Relaxed point defects in RuZn5Cu2 (I4/mmm)

Each is one defect in a periodic cell, named by the atoms that it adds and removes. Nearby atoms may have rearranged, and its site needn't be the most stable one. Unless it was free, the lattice is the bulk crystal's, which may come from another functional.

One interstitial H atom (Cu2HRuZn5), relaxed in r2SCAN with the lattice free:
9
Lattice="0.0963 -0.0004 -5.3554 2.5614 3.746 7.9814 2.5609 -3.745 7.982" pbc="T T T"
Zn 0.053 0.002 -2.796
Zn 1.321 -1.77 1.209
Zn 1.321 1.776 1.208
Cu 2.613 0.003 2.524
Cu 2.502 0.003 5.265
Zn 3.91 -1.87 6.539
Zn 3.911 1.875 6.539
H 3.755 0.003 9.54
Ru 5.132 0.003 10.487
